Relaxed structures: CaAuSb

Biaxial strain was applied to CaAuSb in the (10-10) plane. Positive strain is tensile. The atoms and the rest of the lattice relaxed, so that the only stress is the imposed one.

CaAuSb (P63mc), relaxed in r2SCAN-L (VASP):
{"group": "P6_3mc", "cell": {"a": 4.677, "c": 7.966}, "sites": [["Au", "2b", "1/3", "2/3", 0.2067], ["Ca", "2a", 0, 0, 0.497], ["Sb", "2b", "1/3", "2/3", 0.7695]]}

CaAuSb (P63mc), relaxed in WC (SIESTA) (doubtful: it relaxed to a cell whose proportions differ from the given one's by over 8%):
{"group": "P6_3mc", "cell": {"a": 4.677, "c": 7.534}, "sites": [["Au", "2b", "1/3", "2/3", 0.1892], ["Ca", "2a", 0, 0, 0.0002], ["Sb", "2b", "1/3", "2/3", 0.7838]]}

CaAuSb (P63mc), +0.8% biaxial strain in the (10-10) plane, relaxed in r2SCAN (VASP):
{"group": "Cmc2_1", "cell": {"a": 4.686, "b": 8.009, "c": 8.163}, "sites": [["Au", "4a", 0, 0.3314, 0.7144], ["Ca", "4a", 0, 0.0017, 0.9966], ["Sb", "4a", 0, 0.3333, 0.2622]]}

CaAuSb (P63mc), +0.8% biaxial strain in the (10-10) plane, relaxed in PBEsol (Quantum ESPRESSO):
{"group": "Cmc2_1", "cell": {"a": 4.689, "b": 8.004, "c": 7.646}, "sites": [["Au", "4a", 0, 0.3317, 0.6925], ["Ca", "4a", 0, 0.0027, 0], ["Sb", "4a", 0, 0.3332, 0.2807]]}

CaAuSb (P63mc), +0.8% biaxial strain in the (10-10) plane, relaxed in r2SCAN-L (VASP):
{"group": "Cmc2_1", "cell": {"a": 4.715, "b": 8.051, "c": 8.032}, "sites": [["Au", "4a", 0, 0.3314, 0.7917], ["Ca", "4a", 0, 0.0022, 0.5029], ["Sb", "4a", 0, 0.3331, 0.2322]]}

CaAuSb (P63mc), +0.8% biaxial strain in the (10-10) plane, relaxed in WC (SIESTA):
{"group": "Cmc2_1", "cell": {"a": 4.714, "b": 8.042, "c": 7.597}, "sites": [["Au", "4a", 0, 0.3315, 0.8107], ["Ca", "4a", 0, 0.003, 0.4998], ["Sb", "4a", 0, 0.3332, 0.2163]]}

CaAuSb (P63mc), +1.6% biaxial strain in the (10-10) plane, relaxed in r2SCAN (VASP):
{"group": "Cmc2_1", "cell": {"a": 4.724, "b": 7.968, "c": 8.228}, "sites": [["Au", "4a", 0, 0.3295, 0.7839], ["Ca", "4a", 0, 0.0031, 0.5035], ["Sb", "4a", 0, 0.3333, 0.2393]]}

CaAuSb (P63mc), +1.6% biaxial strain in the (10-10) plane, relaxed in PBEsol (Quantum ESPRESSO):
{"group": "Cmc2_1", "cell": {"a": 4.727, "b": 7.955, "c": 7.706}, "sites": [["Au", "4a", 0, 0.33, 0.6936], ["Ca", "4a", 0, 0.0052, 0.9999], ["Sb", "4a", 0, 0.333, 0.2797]]}

CaAuSb (P63mc), +1.6% biaxial strain in the (10-10) plane, relaxed in r2SCAN-L (VASP):
{"group": "Cmc2_1", "cell": {"a": 4.752, "b": 8.006, "c": 8.096}, "sites": [["Au", "4a", 0, 0.3294, 0.7906], ["Ca", "4a", 0, 0.0043, 0.5026], ["Sb", "4a", 0, 0.3329, 0.2336]]}

CaAuSb (P63mc), +1.6% biaxial strain in the (10-10) plane, relaxed in WC (SIESTA):
{"group": "Cmc2_1", "cell": {"a": 4.751, "b": 7.99, "c": 7.657}, "sites": [["Au", "4a", 0, 0.3297, 0.6898], ["Ca", "4a", 0, 0.0058, 0.0003], ["Sb", "4a", 0, 0.333, 0.2832]]}

CaAuSb (P63mc), +2.4% biaxial strain in the (10-10) plane, relaxed in r2SCAN (VASP):
{"group": "Cmc2_1", "cell": {"a": 4.761, "b": 7.928, "c": 8.293}, "sites": [["Au", "4a", 0, 0.3275, 0.7179], ["Ca", "4a", 0, 0.0043, 0.9962], ["Sb", "4a", 0, 0.3332, 0.259]]}

CaAuSb (P63mc), +2.4% biaxial strain in the (10-10) plane, relaxed in PBEsol (Quantum ESPRESSO):
{"group": "Cmc2_1", "cell": {"a": 4.764, "b": 7.907, "c": 7.767}, "sites": [["Au", "4a", 0, 0.3283, 0.8052], ["Ca", "4a", 0, 0.0076, 0.5002], ["Sb", "4a", 0, 0.3329, 0.2214]]}

CaAuSb (P63mc), +2.4% biaxial strain in the (10-10) plane, relaxed in r2SCAN-L (VASP):
{"group": "Cmc2_1", "cell": {"a": 4.79, "b": 7.959, "c": 8.16}, "sites": [["Au", "4a", 0, 0.3273, 0.7106], ["Ca", "4a", 0, 0.0063, 0.9974], ["Sb", "4a", 0, 0.3327, 0.2651]]}

CaAuSb (P63mc), +2.4% biaxial strain in the (10-10) plane, relaxed in WC (SIESTA):
{"group": "Cmc2_1", "cell": {"a": 4.789, "b": 7.935, "c": 7.718}, "sites": [["Au", "4a", 0, 0.328, 0.69], ["Ca", "4a", 0, 0.0088, 0.0003], ["Sb", "4a", 0, 0.3328, 0.2829]]}

CaAuSb (P63mc), +2.4% biaxial strain in the (10-10) plane, other dimensions held, relaxed in r2SCAN (VASP):
{"group": "Cmc2_1", "cell": {"a": 4.761, "b": 8.053, "c": 8.293}, "sites": [["Au", "4a", 0, 0.3301, 0.7193], ["Ca", "4a", 0, 0.0023, 0.9962], ["Sb", "4a", 0, 0.3331, 0.2577]]}

CaAuSb (P63mc), +2.4% biaxial strain in the (10-10) plane, other dimensions held, relaxed in PBEsol (Quantum ESPRESSO):
{"group": "Cmc2_1", "cell": {"a": 4.764, "b": 8.058, "c": 7.767}, "sites": [["Au", "4a", 0, 0.3306, 0.8061], ["Ca", "4a", 0, 0.0043, 0.4994], ["Sb", "4a", 0, 0.3331, 0.2213]]}

CaAuSb (P63mc), +2.4% biaxial strain in the (10-10) plane, other dimensions held, relaxed in r2SCAN-L (VASP):
{"group": "Cmc2_1", "cell": {"a": 4.79, "b": 8.101, "c": 8.16}, "sites": [["Au", "4a", 0, 0.3301, 0.712], ["Ca", "4a", 0, 0.0035, 0.9975], ["Sb", "4a", 0, 0.3329, 0.2637]]}

CaAuSb (P63mc), +2.4% biaxial strain in the (10-10) plane, other dimensions held, relaxed in WC (SIESTA):
{"group": "Cmc2_1", "cell": {"a": 4.789, "b": 8.1, "c": 7.718}, "sites": [["Au", "4a", 0, 0.3305, 0.6891], ["Ca", "4a", 0, 0.0048, 0.0012], ["Sb", "4a", 0, 0.333, 0.2829]]}
